Relaxed surfaces of LaSb2Bi5S12 (P21/m)

Miller indices refer to the conventional cell with roughly a = 15.8 Å, b = 4.0 Å, c = 15.8 Å, beta = 91.3°. A slab's termination, or an adsorbate's site, needn't be the most stable one. Unless it was free, the lattice is the bulk crystal's, which may come from another functional.

A (012) slab (30 Bi, 6 La, 72 S and 12 Sb atoms), relaxed in r2SCAN+rVV10 with the first 40 atoms held:
120
Lattice="16.0455 0 0 -0.6061 17.5864 0 0 0 25.8024" pbc="T T F"
S 0.665 0.937 11.366
Bi 6.522 0.92 11.357
S 3.255 5.312 11.355
S 8.364 9.749 11.375
S 10.836 14.284 11.446
Sb 14.261 9.905 11.454
S 3.961 1.653 11.727
S 11.738 10.392 11.7
S 9.412 1.787 11.795
S 1.126 10.669 11.839
S 7.207 6.337 11.872
S 14.686 15.159 11.886
S 13.244 7.114 12.264
S 4.934 16 12.311
Bi 2.583 7.581 12.5
Bi 10.844 8.056 12.739
Bi 2.435 16.807 12.717
La 10.012 16.78 12.704
Bi 1.125 3.686 12.752
Sb 8.718 12.641 12.834
Sb 6.722 8.511 12.969
Bi 13.005 4.346 13.085
La 5.428 4.372 13.099
Bi 4.595 13.096 13.063
Bi 14.314 17.466 13.05
Bi 12.857 13.571 13.303
S 10.506 5.152 13.492
S 2.196 14.038 13.538
S 0.753 5.994 13.916
S 8.233 14.816 13.931
S 6.633 1.779 14.008
S 14.314 10.484 13.963
S 12.085 1.913 14.075
S 3.701 10.761 14.103
Sb 1.178 11.247 14.348
Bi 9.524 2.646 14.445
S 15.38 2.628 14.436
S 4.603 6.868 14.357
S 7.076 11.403 14.427
S 12.184 15.84 14.447
S 3.133 6.987 7.706
S 0.982 2.634 8.019
Bi 6.492 2.741 7.974
S 10.78 16.062 7.976
S 4.064 3.68 8.134
Sb 14.018 11.469 8.146
S 9.419 3.245 8.192
S 8.61 11.403 8.204
S 11.683 12.261 8.153
S 14.687 17.016 8.221
S 7.211 8.025 8.27
S 1.086 11.728 8.403
S 5.765 0.371 8.639
S 13.502 9.139 8.628
Bi 2.518 9.127 9.076
Bi 10.685 10.097 9.112
La 10.653 0.936 9.239
Bi 3.13 1.296 9.174
Bi 1.594 5.306 9.211
Bi 15.146 1.72 9.435
La 5.428 6.337 9.432
Sb 6.888 10.174 9.389
Sb 9.378 14.566 9.386
Bi 13.115 15.606 9.623
Bi 12.966 6.281 9.823
S 10.527 6.939 9.791
Bi 4.622 14.971 9.902
S 2.301 16.022 9.973
S 8.262 16.59 10.336
S 6.67 3.613 10.415
S 0.77 7.656 10.359
S 12.135 3.755 10.488
Bi 9.536 4.477 10.489
Sb 1.04 12.805 10.5
S 14.274 12.254 10.554
S 3.717 12.629 10.598
S 4.444 8.664 10.805
S 12.762 0.08 10.926
S 15.466 4.428 10.92
S 6.981 13.07 11.162
S 8.459 8.082 14.64
S 3.284 3.486 14.876
S -0.027 16.724 14.883
S 10.995 12.488 14.997
S 11.722 8.523 15.204
S 1.166 8.898 15.248
Sb 14.399 8.347 15.302
Bi 5.904 16.675 15.314
S 3.304 17.397 15.315
S 14.669 13.496 15.443
S 8.769 17.539 15.388
S 7.177 4.563 15.466
S 13.139 5.131 15.829
Bi 10.817 6.182 15.9
S 4.912 14.213 16.011
Bi 2.473 14.871 15.98
Bi 2.324 5.546 16.179
Bi 0.899 1.845 16.368
Sb 6.061 6.587 16.417
Sb 8.551 10.978 16.414
La 10.011 14.815 16.37
Bi 12.916 2.27 16.629
La 5.392 2.63 16.564
Bi 13.846 15.847 16.591
Bi 4.754 11.056 16.691
Bi 12.921 12.025 16.726
S 10.28 3.195 17.163
S 1.938 12.013 17.174
S 14.353 9.425 17.399
S 8.229 13.127 17.532
S 6.626 0.32 17.611
S 0.752 4.136 17.581
S 3.757 8.891 17.65
S 6.83 9.749 17.599
Sb 1.421 9.683 17.657
S 11.375 17.472 17.669
Bi 9.553 0.825 17.828
S 15.063 0.931 17.783
S 4.66 5.09 17.827
S 12.307 14.165 18.097

A (311) slab (40 Bi, 8 La, 96 S and 16 Sb atoms), relaxed in r2SCAN+rVV10 with the first 68 atoms held:
160
Lattice="16.2055 0 0 -2.3021 19.8307 0 0 0 28.3999" pbc="T T F"
S 6.755 6.407 11.932
S 13.686 16.303 11.94
S 10.571 18.275 12.059
S 3.579 8.16 12.191
Bi 14.415 9.277 12.23
Sb 5.369 19.2 12.289
Bi 11.702 0.974 12.377
Sb 5.958 8.829 12.445
La 1.998 10.602 12.446
Bi 13.09 18.868 12.412
S 14.19 1.807 12.546
S 3.622 4.31 12.481
S 10.673 14.224 12.513
S 4.737 11.587 12.583
S 11.101 3.725 12.713
S 1.648 13.505 12.749
S 5.165 1.088 12.782
La 13.84 4.71 12.849
S 12.216 11.002 12.814
Sb 9.881 6.483 12.85
Bi 4.136 14.338 12.918
Bi 0.446 16.275 12.884
Sb 8.167 15.942 13.007
Bi 1.423 6.035 13.065
S 12.259 7.152 13.105
S 2.965 16.868 13.237
S 9.083 8.905 13.364
S -0.15 18.84 13.356
Bi 2.653 2.175 13.733
Bi 9.561 12.153 13.674
S 7.327 3.743 14.049
S 14.34 13.712 14.029
S 15.249 7.035 14.122
S 8.781 0.642 14.234
S 6.089 16.929 14.166
S -0.378 10.536 14.278
S 0.531 3.859 14.371
S 7.544 13.829 14.351
Bi 5.309 5.418 14.726
Bi 12.218 15.396 14.667
S 5.788 8.666 15.036
S 12.719 18.562 15.044
S 11.906 0.703 15.163
S 2.612 10.42 15.295
Bi 13.448 11.536 15.334
Sb 6.704 1.629 15.393
Bi 14.424 1.297 15.516
Bi 10.735 3.233 15.482
Sb 4.99 11.088 15.55
S 2.654 6.569 15.586
La 1.031 12.861 15.551
S 9.706 16.483 15.618
S 13.222 4.066 15.651
S 3.769 13.846 15.687
S 10.134 5.984 15.817
S 4.197 3.347 15.887
S 11.249 13.261 15.919
S 0.681 15.764 15.854
La 12.873 6.97 15.954
Sb 8.913 8.742 15.954
Bi 3.168 16.597 16.023
Bi -0.521 18.534 15.988
Sb 7.199 18.202 16.111
Bi 0.455 8.295 16.17
S 11.291 9.411 16.209
S 1.997 19.127 16.341
S 1.184 1.269 16.46
S 8.115 11.165 16.468
S 0.231 9.13 7.805
S 7.013 19.137 7.785
S 1.608 6.036 8.024
S 8.696 16.218 8.453
Bi 7.418 0.798 8.59
Bi 14.547 10.696 8.593
S 11.738 15.918 9.012
S 4.706 5.931 9.141
Bi -0.504 6.931 9.119
S -1.434 14.082 9.103
Sb 6.593 17.135 9.16
S 4.655 2.174 9.317
S 7.888 4.162 9.297
La 3.037 8.293 9.306
S 11.724 12.051 9.393
Bi 14.195 16.6 9.392
Bi 10.534 18.14 9.363
S 12.993 19.392 9.44
S 5.707 9.318 9.504
Sb 7.436 6.499 9.564
S 2.611 11.221 9.627
S 12.185 1.578 9.671
S 13.237 8.786 9.719
S 3.847 18.742 9.694
Bi 2.925 4.223 9.778
La 15.114 2.293 9.983
S 13.381 4.764 9.974
Bi 5.096 11.769 10.011
Sb 11.153 3.805 10.086
Bi 1.504 14.072 10.066
Sb 9.368 13.86 10.256
S 4 14.647 10.269
S 0.918 16.625 10.343
S 9.995 6.864 10.411
Bi 3.885 0.123 10.735
Bi 10.863 10.02 10.754
S 8.353 1.486 10.987
S -0.791 11.441 10.963
S 0.021 4.851 11.093
S 0.619 8.243 11.183
S 8.591 11.597 11.199
S 7.112 14.673 11.163
S 1.51 1.659 11.31
Bi 13.332 13.246 11.252
S 7.48 18.283 11.25
Bi 6.385 3.276 11.407
Bi 8.486 14.296 16.993
Bi 1.539 4.325 17.148
S 13.36 15.912 17.09
S 5.089 19.119 17.15
S 7.759 2.898 17.237
S 6.28 5.975 17.201
S 14.252 9.328 17.217
S -1.355 12.721 17.307
S -0.544 6.131 17.437
S 6.517 16.085 17.413
Bi 4.008 7.551 17.646
Bi 10.986 17.448 17.665
S 4.876 10.708 17.989
S 13.953 0.946 18.056
S 10.871 2.925 18.131
Sb 5.502 3.712 18.144
Bi 13.367 3.499 18.334
Sb 3.718 13.766 18.314
Bi 9.775 5.802 18.389
S 1.49 12.807 18.426
La -0.243 15.278 18.417
Bi 11.946 13.349 18.622
S 1.634 8.785 18.681
S 2.685 15.993 18.729
S 8.721 18.66 18.706
S 12.26 6.35 18.773
Sb 7.435 11.072 18.836
S 9.164 8.253 18.896
Bi 0.676 0.971 19.008
S 3.146 5.52 19.007
S -0.424 18.01 18.96
Bi 2.035 19.262 19.037
La 11.834 9.279 19.093
S 6.983 13.409 19.103
S 10.215 15.398 19.083
Sb 8.278 0.436 19.24
S 0.099 3.49 19.297
Bi -0.831 10.64 19.281
S 10.165 11.64 19.259
S 3.133 1.653 19.388
Bi 0.324 6.875 19.807
Bi 7.453 16.774 19.81
S 6.175 1.353 19.947
S 13.263 11.536 20.376
S 14.64 8.441 20.595
S 5.556 18.265 20.615

A (410) slab (40 Bi, 8 La, 96 S and 16 Sb atoms), relaxed in r2SCAN+rVV10 with the first 52 atoms held:
160
Lattice="15.7143 0 0 0.6189 22.537 0 0 0 28.4222" pbc="T T F"
S 9.027 12.019 12.112
S 0.797 0.711 12.152
Bi 14.617 8.897 12.413
Sb 7.283 20.146 12.433
S 3.486 3.153 12.522
S 11.755 14.407 12.536
S 12.848 11.037 13.083
S 5.197 22.319 13.069
Bi 1.717 5.292 13.192
Sb 9.669 16.58 13.172
S 7.306 2.17 13.493
S 15.536 13.478 13.454
La 13.524 4.62 13.856
S 6.717 7.372 13.921
S 14.862 18.626 13.935
S 8.926 21.455 13.923
S 13.386 1.686 13.971
S 12.393 7.309 13.982
S 0.857 10.156 13.953
Bi 5.512 15.694 14.047
S 5.633 12.861 14.063
Bi 14.746 21.295 14.081
Bi 5.725 4.242 14.23
Sb 6.393 9.941 14.165
Bi 10.609 12.73 14.193
Bi 13.847 15.571 14.17
S 4.803 18.408 14.15
Bi 2.487 1.401 14.253
Sb 9.94 7.031 14.257
Bi 2.206 18.214 14.341
S 12.149 21.101 14.272
Bi 10.821 1.277 14.375
S 10.7 4.111 14.359
S 3.941 9.663 14.44
S 15.476 6.816 14.469
S 9.616 9.6 14.502
S 2.947 15.286 14.451
S 8.026 18.054 14.499
S 2.09 20.883 14.487
La 2.809 12.352 14.567
S 9.027 14.802 14.929
S 0.797 3.494 14.968
Sb 6.664 0.392 15.25
Bi 14.617 11.68 15.23
S 3.486 5.935 15.339
S 11.755 17.19 15.353
S 4.578 2.565 15.886
S 12.848 13.819 15.9
Bi 1.717 8.074 16.009
Sb 9.669 19.363 15.989
S 7.306 4.953 16.31
S 15.536 16.261 16.271
S 15.655 7.762 7.785
S 8.42 19.315 7.86
S 5.576 7.28 8.298
S 0.955 4.514 8.388
Bi 5.327 9.802 8.541
S 4.95 13.077 8.484
S 2.799 9.639 8.743
Bi 14.169 9.702 8.665
Bi 6.698 21.019 8.656
S 4.066 3.984 8.827
Sb 6.484 4.326 8.835
La 2.859 6.679 8.869
Bi 2.453 12.871 8.911
S 1.841 15.319 8.924
S 7.335 2.079 8.989
S 10.146 16.292 9.044
Bi 14.923 5.947 9.545
Sb 8.06 17.5 9.494
S 3.61 0.428 9.602
S 11.886 11.674 9.697
S 5.37 19.512 10.212
Bi 2.12 2.567 10.317
S 12.907 8.244 10.301
Sb 9.936 14.184 10.465
S 15.636 10.77 10.585
S 8.044 21.916 10.734
Bi 5.53 13.221 11.036
S 5.659 10.14 11.069
S 14.048 21.464 11.069
Bi 5.891 1.511 11.155
La 13.687 1.729 11.23
S 12.472 4.429 11.167
S 0.858 7.336 11.162
S 6.814 4.707 11.282
Bi 13.826 12.804 11.327
Bi 14.76 18.466 11.333
Sb 6.479 7.21 11.396
S 4.8 15.7 11.373
S 14.854 15.896 11.39
S 12.205 18.299 11.442
S 9.104 18.792 11.36
Bi 3.545 21.224 11.402
Bi 10.822 10.11 11.49
S 2.98 12.55 11.518
Bi 1.963 15.646 11.47
S 10.791 1.472 11.565
S 3.974 6.903 11.557
S 15.504 4.059 11.741
La 2.841 9.546 11.654
S 8.081 15.262 11.71
S 2.171 18.24 11.685
Bi 11.628 20.774 11.682
Sb 10.18 3.949 11.836
S 9.639 6.99 11.858
S 6.694 9.982 16.564
Sb 6.153 13.023 16.586
S 8.252 1.71 16.713
S 0.83 12.913 16.681
Bi 5.324 18.735 16.74
S 14.781 21.269 16.738
La 13.493 7.426 16.768
S 13.353 4.421 16.905
Bi 5.511 6.862 16.932
S 12.359 10.069 16.865
S 5.542 15.5 16.858
S 1.479 1.076 17.033
S 11.533 1.272 17.05
Bi 14.371 1.326 16.952
Sb 9.854 9.761 17.027
Bi 13.407 18.285 17.02
S 4.747 21.21 16.981
Bi 2.507 4.168 17.095
S 9.52 12.265 17.14
S 7.848 20.717 17.063
Bi 2.192 21.043 17.089
La 2.646 15.242 17.192
S 15.475 9.636 17.261
S 3.862 12.543 17.256
Bi 10.442 15.46 17.267
Bi 10.804 3.751 17.386
S 10.674 6.832 17.353
S 2.904 18.045 17.354
S 8.908 17.593 17.688
S 0.697 6.202 17.837
Sb 6.397 2.788 17.957
S 3.426 8.728 18.121
Bi 14.213 14.405 18.105
S 11.582 19.997 18.21
S 4.447 5.298 18.725
S 12.723 16.544 18.821
Bi 1.41 11.024 18.877
Sb 8.892 22.009 18.928
S 6.187 0.68 19.378
S 8.998 14.893 19.433
S 14.492 1.653 19.498
Bi 13.88 4.101 19.511
La 13.475 10.293 19.553
Sb 9.849 12.646 19.588
S 12.267 12.988 19.595
S 13.534 7.333 19.679
Bi 2.165 7.27 19.757
Bi 10.254 18.49 19.766
S 11.383 3.895 19.939
Bi 11.006 7.17 19.881
S 15.378 12.458 20.034
S 10.757 9.692 20.124
S 0.679 9.21 20.637
S 8.532 20.194 20.563
